Relaxed structures from a DFT study of interstitial Ti at the 90° Shockley partial in Si (Fd-3m)

They can include metastable forms and reference structures, such as a clean host or a free molecule. Learned potentials proposed many of the starting structures, and made any amorphous part.

The defect in the dipole's cell (Si576Ti, charge +1, net moment 3 μB), relaxed in r2SCAN:
577
Lattice="18.8602 -18.9094 0.0129 21.0645 18.9094 -0.0214 0 0 15.3992" pbc="T T T"
Si 19.646 -16.151 0.02
Si 21.833 -15.347 0.02
Si 15.078 -12.993 0.019
Si 21.741 -12.99 0.014
Si 17.3 -12.199 0.017
Si 23.926 -12.161 0.013
Si 10.549 -9.859 0.022
Si 17.266 -9.835 0.014
Si 23.9 -9.82 0.009
Si 19.491 -9.051 0.012
Si 19.52 -6.691 0.012
Si 26.127 -6.7 0.001
Si 8.256 -5.878 0.013
Si 15.071 -5.894 0.006
Si 21.748 -5.902 0.009
Si 28.34 -5.935 0.024
Si 28.383 -3.59 0.033
Si 15.168 -3.528 0.005
Si 21.851 -3.543 0.01
Si 3.68 -2.757 0.02
Si 17.442 -2.756 0.005
Si 24.086 -2.755 0.002
Si 17.737 -0.406 0.014
Si 1.083 0.396 0.03
Si 19.975 0.398 -0.004
Si 20.255 2.747 0.007
Si 7.341 2.791 0.001
Si 13.744 2.895 0.017
Si 22.504 3.544 0.008
Si 15.953 3.606 0.007
Si 36.251 3.554 0.007
Si 29.356 5.829 0.026
Si 16.015 5.941 0.01
Si 22.614 5.902 0.004
Si 31.596 6.649 0.008
Si 18.225 6.711 0.003
Si 24.857 6.68 0.009
Si 24.889 9.047 0.004
Si 11.644 9.061 -0.009
Si 18.247 9.056 0.005
Si 13.849 9.823 0.026
Si 20.454 9.849 -0.001
Si 27.124 9.829 0.014
Si 20.421 12.204 -0.004
Si 27.102 12.205 0
Si 16.021 12.937 -0.01
Si 22.63 12.995 -0.005
Si 22.537 15.353 -0.007
Si 18.109 16.126 -0.009
Si 3.349 -0.398 0.081
Si 7.63 0.428 0.072
Si 34.058 2.674 0.081
Si 29.316 3.436 0.057
Si 13.827 12.156 0.059
Si 30.597 -2.861 0.16
Si 13.349 0.613 0.263
Si 31.137 -0.619 0.672
Si 11.136 0.617 1.254
Si 33.34 -0.616 1.67
Si 11.72 -3.422 1.806
Si 10.579 2.868 1.76
Si 16.336 -16.149 1.949
Si 18.534 -15.343 1.946
Si 18.428 -12.987 1.94
Si 25.026 -12.959 1.923
Si 13.899 -12.251 1.938
Si 20.635 -12.196 1.937
Si 13.895 -9.859 1.931
Si 20.6 -9.841 1.934
Si 27.188 -9.821 1.907
Si 16.135 -9.06 1.94
Si 29.405 -9.098 1.927
Si 9.427 -9.036 1.945
Si 22.808 -9.042 1.935
Si 29.4 -6.779 1.934
Si 16.168 -6.684 1.942
Si 22.835 -6.692 1.933
Si 9.435 -6.632 1.931
Si 18.415 -5.906 1.938
Si 25.05 -5.911 1.927
Si 11.687 -5.821 1.869
Si 25.139 -3.559 1.929
Si 4.834 -3.534 1.948
Si 18.517 -3.543 1.941
Si 33.749 -2.906 1.933
Si 20.769 -2.752 1.931
Si 14.057 -2.7 1.909
Si 21.043 -0.4 1.914
Si 27.608 -0.433 1.887
Si 23.314 0.389 1.866
Si 37.714 0.4 1.919
Si 23.614 2.738 1.92
Si 4.079 2.761 1.934
Si 16.965 2.756 1.937
Si 32.721 3.39 1.945
Si 19.19 3.547 1.934
Si 25.905 3.491 1.92
Si 6.229 3.608 1.905
Si 12.712 3.73 1.921
Si 32.723 5.805 1.921
Si 19.295 5.902 1.929
Si 25.983 5.867 1.922
Si 12.735 6.037 1.931
Si 14.95 6.738 1.935
Si 21.519 6.698 1.928
Si 8.344 6.767 1.862
Si 28.264 9.032 1.937
Si 14.953 9.065 1.946
Si 21.553 9.057 1.927
Si 17.152 9.846 1.93
Si 23.778 9.847 1.926
Si 17.118 12.188 1.929
Si 23.754 12.212 1.923
Si 19.309 12.986 1.924
Si 25.978 13.009 1.926
Si 19.214 15.336 1.917
Si 21.398 16.141 1.917
Si 21.085 18.5 1.928
Si 31.593 -6.016 2.022
Si 27.356 -2.79 1.959
Si 7.056 -2.704 1.957
Si 14.529 -0.372 2.01
Si 4.48 0.414 2.001
Si 16.747 0.402 1.962
Si 30.376 2.64 2.033
Si 28.243 6.632 1.961
Si 31.574 -3.692 2.093
Si 6.793 -0.338 2.107
Si 29.804 0.333 2.325
Si 11.234 -0.341 3.462
Si 34.253 0.332 3.681
Si 9.47 3.683 3.695
Si 26.091 -9.071 3.839
Si 12.776 -9.027 3.846
Si 12.793 -6.628 3.824
Si 24.074 -2.761 3.849
Si 10.659 -2.647 3.753
Si 24.291 -0.407 3.825
Si 36.567 -0.42 3.786
Si 1.107 0.404 3.847
Si 26.509 0.368 3.778
Si 33.99 2.7 3.83
Si 13.685 2.783 3.828
Si 22.518 3.541 3.845
Si 36.213 3.534 3.836
Si 22.625 5.904 3.847
Si 9.451 6.007 3.764
Si 24.871 6.685 3.843
Si 24.908 9.061 3.845
Si 20.413 12.193 3.849
Si 27.145 12.254 3.846
Si 22.619 12.985 3.846
Si 22.52 15.341 3.841
Si 18.109 16.142 3.839
Si 19.655 -16.147 3.869
Si 21.839 -15.341 3.87
Si 15.068 -13.009 3.857
Si 21.738 -12.991 3.862
Si 17.292 -12.211 3.861
Si 23.929 -12.194 3.858
Si 10.548 -9.866 3.862
Si 23.892 -9.851 3.856
Si 17.265 -9.847 3.859
Si 19.49 -9.059 3.858
Si 19.522 -6.7 3.857
Si 26.093 -6.744 3.851
Si 28.308 -6.043 3.855
Si 15.055 -5.868 3.864
Si 21.746 -5.905 3.856
Si 8.32 -5.8 3.863
Si 28.329 -3.736 3.865
Si 21.847 -3.55 3.852
Si 34.818 -3.616 3.883
Si 15.128 -3.491 3.87
Si 8.31 -3.385 3.854
Si 3.655 -2.766 3.864
Si 17.421 -2.742 3.867
Si 3.338 -0.406 3.871
Si 17.722 -0.393 3.922
Si 13.43 0.426 3.901
Si 19.993 0.396 3.873
Si 20.268 2.748 3.855
Si 26.979 2.696 3.876
Si 7.296 2.893 3.857
Si 15.901 3.554 3.857
Si 29.354 5.822 3.912
Si 15.992 5.906 3.859
Si 31.604 6.64 3.851
Si 18.207 6.688 3.853
Si 11.643 6.772 3.852
Si 18.236 9.038 3.851
Si 11.638 9.091 3.859
Si 13.856 9.814 3.879
Si 20.444 9.837 3.852
Si 27.147 9.862 3.853
Si 13.841 12.137 3.912
Si 16.019 12.951 3.864
Si 30.463 -2.874 4.027
Si 29.315 3.423 3.978
Si 7.704 0.603 4.123
Si 29.904 -0.623 4.532
Si 9.908 0.608 5.124
Si 27.691 -0.619 5.522
Si 10.446 2.851 5.628
Si 11.71 -3.432 5.738
Si 33.406 -0.438 5.712
Si 37.7 0.393 5.704
Si 8.358 6.747 5.714
Si 21.106 18.508 5.743
Si 16.311 -16.157 5.78
Si 18.517 -15.355 5.791
Si 18.418 -12.996 5.788
Si 25.025 -12.944 5.796
Si 13.943 -12.201 5.781
Si 20.626 -12.206 5.788
Si 20.59 -9.851 5.786
Si 13.918 -9.826 5.768
Si 27.195 -9.83 5.76
Si 22.797 -9.06 5.78
Si 29.4 -9.067 5.795
Si 9.426 -9.041 5.785
Si 16.154 -9.045 5.781
Si 16.182 -6.678 5.777
Si 22.817 -6.714 5.782
Si 29.396 -6.746 5.803
Si 9.433 -6.641 5.784
Si 31.6 -6.005 5.845
Si 18.427 -5.904 5.781
Si 25.027 -5.946 5.776
Si 11.681 -5.828 5.762
Si 4.819 -3.55 5.78
Si 25.087 -3.611 5.778
Si 18.532 -3.546 5.779
Si 27.296 -2.901 5.769
Si 20.782 -2.751 5.779
Si 33.702 -2.8 5.785
Si 7.027 -2.707 5.77
Si 14.018 -2.694 5.818
Si 21.062 -0.402 5.79
Si 4.319 0.408 5.822
Si 16.588 0.408 5.845
Si 23.3 0.402 5.772
Si 16.952 2.75 5.785
Si 4.083 2.772 5.783
Si 23.594 2.751 5.779
Si 19.186 3.54 5.776
Si 25.866 3.528 5.777
Si 32.847 3.515 5.774
Si 6.239 3.63 5.801
Si 12.659 3.584 5.755
Si 12.703 5.928 5.763
Si 19.293 5.898 5.777
Si 25.969 5.894 5.778
Si 32.787 5.888 5.768
Si 14.915 6.695 5.785
Si 21.52 6.689 5.773
Si 28.224 6.668 5.802
Si 14.936 9.034 5.8
Si 21.553 9.049 5.773
Si 28.256 9.053 5.784
Si 17.144 9.815 5.777
Si 23.777 9.835 5.771
Si 17.121 12.156 5.774
Si 23.75 12.2 5.768
Si 19.305 12.985 5.771
Si 25.97 12.995 5.768
Si 19.217 15.342 5.766
Si 21.404 16.145 5.767
Si 31.576 -3.682 5.899
Si 6.528 -0.373 5.883
Si 14.265 -0.333 5.947
Si 30.629 2.675 5.884
Si 31.223 0.369 6.177
Si 9.815 -0.372 7.309
Si 26.772 0.326 7.537
Si 10.409 -2.679 7.596
Si 24.449 -0.413 7.639
Si 34.522 0.347 7.599
Si 9.466 3.676 7.588
Si 9.442 5.998 7.641
Si 19.646 -16.15 7.717
Si 21.833 -15.347 7.719
Si 15.081 -12.988 7.709
Si 21.741 -12.99 7.713
Si 17.302 -12.197 7.715
Si 23.926 -12.161 7.712
Si 10.551 -9.856 7.709
Si 17.267 -9.832 7.711
Si 23.9 -9.82 7.708
Si 12.788 -9.047 7.694
Si 19.492 -9.05 7.711
Si 26.107 -9.04 7.685
Si 12.816 -6.662 7.673
Si 19.521 -6.69 7.711
Si 26.127 -6.701 7.7
Si 8.257 -5.878 7.706
Si 15.072 -5.893 7.704
Si 21.749 -5.902 7.708
Si 28.339 -5.936 7.723
Si 28.382 -3.591 7.731
Si 34.808 -3.635 7.685
Si 8.185 -3.505 7.697
Si 15.168 -3.527 7.704
Si 21.851 -3.543 7.708
Si 3.68 -2.757 7.719
Si 17.442 -2.755 7.704
Si 24.086 -2.755 7.701
Si 17.737 -0.406 7.713
Si 36.734 -0.418 7.662
Si 1.084 0.396 7.729
Si 19.976 0.398 7.694
Si 20.255 2.747 7.705
Si 27.015 2.688 7.659
Si 34.061 2.686 7.655
Si 7.341 2.791 7.701
Si 13.744 2.895 7.716
Si 29.318 3.438 7.731
Si 22.503 3.544 7.702
Si 15.953 3.605 7.707
Si 36.254 3.559 7.702
Si 29.358 5.832 7.711
Si 16.015 5.94 7.71
Si 22.613 5.902 7.703
Si 11.647 6.739 7.683
Si 18.225 6.71 7.703
Si 24.856 6.681 7.702
Si 31.6 6.653 7.684
Si 24.889 9.048 7.701
Si 11.643 9.061 7.691
Si 18.247 9.056 7.705
Si 13.849 9.824 7.725
Si 20.454 9.849 7.698
Si 27.123 9.833 7.708
Si 20.422 12.204 7.696
Si 27.101 12.208 7.699
Si 16.02 12.939 7.689
Si 22.63 12.995 7.695
Si 22.537 15.354 7.693
Si 18.107 16.128 7.689
Si 3.35 -0.398 7.781
Si 7.631 0.428 7.771
Si 13.826 12.156 7.758
Si 30.594 -2.858 7.859
Si 13.349 0.613 7.963
Si 31.126 -0.611 8.362
Si 11.136 0.617 8.954
Si 33.329 -0.611 9.358
Si 11.721 -3.42 9.505
Si 10.579 2.868 9.46
Si 32.778 3.351 9.544
Si 16.337 -16.149 9.641
Si 18.535 -15.343 9.644
Si 18.429 -12.987 9.637
Si 25.026 -12.959 9.623
Si 13.924 -12.239 9.639
Si 20.636 -12.196 9.636
Si 13.903 -9.85 9.624
Si 20.6 -9.841 9.633
Si 27.187 -9.82 9.607
Si 16.142 -9.054 9.638
Si 29.405 -9.097 9.627
Si 9.42 -9.029 9.625
Si 22.808 -9.043 9.634
Si 29.4 -6.778 9.634
Si 16.17 -6.679 9.64
Si 22.834 -6.693 9.632
Si 9.434 -6.624 9.627
Si 18.417 -5.904 9.637
Si 25.049 -5.913 9.626
Si 11.689 -5.819 9.567
Si 25.136 -3.562 9.628
Si 4.834 -3.534 9.648
Si 18.518 -3.541 9.64
Si 33.746 -2.9 9.628
Si 20.769 -2.752 9.63
Si 14.058 -2.699 9.608
Si 21.043 -0.4 9.613
Si 27.601 -0.44 9.583
Si 23.315 0.388 9.562
Si 37.713 0.401 9.614
Si 23.609 2.738 9.616
Si 4.078 2.761 9.633
Si 16.966 2.756 9.637
Si 19.191 3.547 9.633
Si 25.899 3.497 9.596
Si 6.229 3.608 9.605
Si 12.712 3.73 9.621
Si 32.754 5.838 9.583
Si 19.296 5.901 9.629
Si 25.981 5.873 9.617
Si 12.735 6.037 9.631
Si 28.243 6.637 9.638
Si 14.95 6.738 9.635
Si 21.519 6.698 9.627
Si 8.343 6.767 9.562
Si 28.259 9.036 9.633
Si 14.953 9.066 9.646
Si 21.553 9.058 9.626
Si 17.152 9.846 9.629
Si 23.778 9.847 9.624
Si 17.117 12.189 9.627
Si 23.754 12.212 9.623
Si 19.309 12.987 9.623
Si 25.977 13.01 9.625
Si 19.213 15.337 9.615
Si 21.398 16.142 9.616
Si 21.085 18.501 9.626
Si 31.592 -6.015 9.721
Si 27.353 -2.796 9.659
Si 7.057 -2.704 9.656
Si 14.53 -0.371 9.709
Si 4.48 0.414 9.7
Si 16.747 0.402 9.661
Si 30.361 2.605 9.69
Si 31.573 -3.69 9.79
Si 6.793 -0.338 9.807
Si 29.794 0.319 10.038
Si 11.234 -0.34 11.162
Si 34.246 0.323 11.371
Si 9.469 3.683 11.395
Si 26.091 -9.071 11.539
Si 12.797 -9.019 11.546
Si 12.796 -6.619 11.524
Si 24.071 -2.767 11.549
Si 10.659 -2.647 11.453
Si 24.281 -0.414 11.525
Si 36.568 -0.417 11.483
Si 26.502 0.343 11.479
Si 1.106 0.404 11.546
Si 34.027 2.686 11.529
Si 13.685 2.783 11.527
Si 22.519 3.541 11.544
Si 36.231 3.541 11.536
Si 22.626 5.905 11.546
Si 9.451 6.008 11.464
Si 24.872 6.686 11.542
Si 31.614 6.733 11.544
Si 24.906 9.062 11.544
Si 20.413 12.193 11.548
Si 27.145 12.254 11.546
Si 22.619 12.985 11.546
Si 22.52 15.341 11.54
Si 18.108 16.144 11.538
Si 19.654 -16.147 11.569
Si 21.838 -15.341 11.57
Si 15.079 -13.007 11.557
Si 21.738 -12.991 11.562
Si 17.3 -12.21 11.562
Si 23.929 -12.194 11.557
Si 23.892 -9.851 11.556
Si 10.547 -9.796 11.563
Si 17.267 -9.845 11.559
Si 19.492 -9.059 11.558
Si 19.521 -6.7 11.557
Si 26.093 -6.743 11.551
Si 28.308 -6.043 11.555
Si 15.059 -5.865 11.564
Si 21.745 -5.907 11.556
Si 8.319 -5.8 11.563
Si 28.33 -3.735 11.566
Si 21.844 -3.553 11.552
Si 34.818 -3.614 11.579
Si 15.129 -3.488 11.57
Si 8.31 -3.385 11.554
Si 3.655 -2.766 11.564
Si 17.422 -2.741 11.567
Si 3.337 -0.406 11.57
Si 17.723 -0.392 11.622
Si 13.431 0.426 11.601
Si 19.994 0.397 11.572
Si 20.269 2.748 11.555
Si 26.914 2.679 11.572
Si 7.296 2.893 11.556
Si 15.901 3.554 11.557
Ti 31.621 4.22 11.579
Si 29.32 5.834 11.599
Si 15.992 5.906 11.559
Si 18.207 6.688 11.552
Si 11.643 6.772 11.552
Si 18.236 9.038 11.55
Si 11.638 9.092 11.559
Si 13.856 9.815 11.578
Si 20.444 9.838 11.551
Si 27.146 9.862 11.553
Si 13.841 12.137 11.61
Si 16.019 12.953 11.562
Si 30.466 -2.876 11.727
Si 29.235 3.371 11.68
Si 7.704 0.603 11.823
Si 29.907 -0.627 12.245
Si 9.908 0.608 12.823
Si 27.692 -0.617 13.233
Si 10.446 2.851 13.328
Si 11.71 -3.431 13.439
Si 33.423 -0.44 13.414
Si 37.699 0.392 13.404
Si 8.358 6.748 13.414
Si 21.106 18.508 13.442
Si 16.312 -16.158 13.486
Si 18.517 -15.355 13.493
Si 18.419 -12.997 13.491
Si 25.025 -12.944 13.496
Si 13.957 -12.207 13.479
Si 20.627 -12.206 13.489
Si 20.59 -9.851 13.486
Si 13.919 -9.829 13.474
Si 27.195 -9.829 13.46
Si 22.798 -9.06 13.48
Si 29.4 -9.067 13.494
Si 9.418 -9.035 13.506
Si 16.155 -9.047 13.482
Si 16.181 -6.679 13.479
Si 22.817 -6.714 13.482
Si 29.397 -6.745 13.503
Si 9.432 -6.634 13.487
Si 31.602 -6.005 13.544
Si 18.426 -5.905 13.481
Si 25.028 -5.945 13.476
Si 11.682 -5.828 13.465
Si 4.818 -3.551 13.48
Si 25.087 -3.61 13.48
Si 18.531 -3.546 13.48
Si 27.297 -2.901 13.471
Si 20.781 -2.753 13.48
Si 33.707 -2.804 13.486
Si 7.027 -2.707 13.47
Si 14.018 -2.693 13.518
Si 21.06 -0.403 13.491
Si 4.319 0.408 13.522
Si 16.588 0.408 13.545
Si 23.298 0.4 13.474
Si 16.953 2.75 13.484
Si 4.082 2.772 13.483
Si 23.588 2.75 13.481
Si 19.187 3.54 13.476
Si 25.859 3.532 13.496
Si 6.238 3.63 13.5
Si 12.659 3.584 13.454
Si 12.703 5.928 13.462
Si 19.294 5.898 13.476
Si 25.966 5.897 13.479
Si 32.798 5.897 13.504
Si 14.915 6.695 13.484
Si 21.521 6.689 13.473
Si 28.224 6.662 13.517
Si 14.936 9.034 13.499
Si 21.553 9.049 13.473
Si 28.252 9.05 13.485
Si 17.144 9.815 13.476
Si 23.778 9.835 13.472
Si 17.12 12.157 13.472
Si 23.749 12.2 13.468
Si 19.305 12.985 13.47
Si 25.97 12.994 13.469
Si 19.217 15.342 13.465
Si 21.404 16.145 13.466
Si 31.58 -3.683 13.6
Si 6.527 -0.373 13.583
Si 14.266 -0.332 13.647
Si 30.61 2.638 13.624
Si 32.919 3.466 13.571
Si 31.242 0.352 13.887
Si 9.814 -0.372 15.009
Si 26.769 0.328 15.244
Si 10.408 -2.68 15.296
Si 24.447 -0.413 15.342
Si 34.528 0.343 15.308
Si 9.466 3.676 15.287
Si 9.443 5.998 15.341
Si 12.786 -9.05 15.399
Si 26.108 -9.039 15.385
Si 12.815 -6.664 15.375
Si 34.811 -3.638 15.388
Si 8.184 -3.506 15.398
Si 36.74 -0.419 15.365
Si 27.013 2.689 15.374
Si 11.647 6.739 15.382
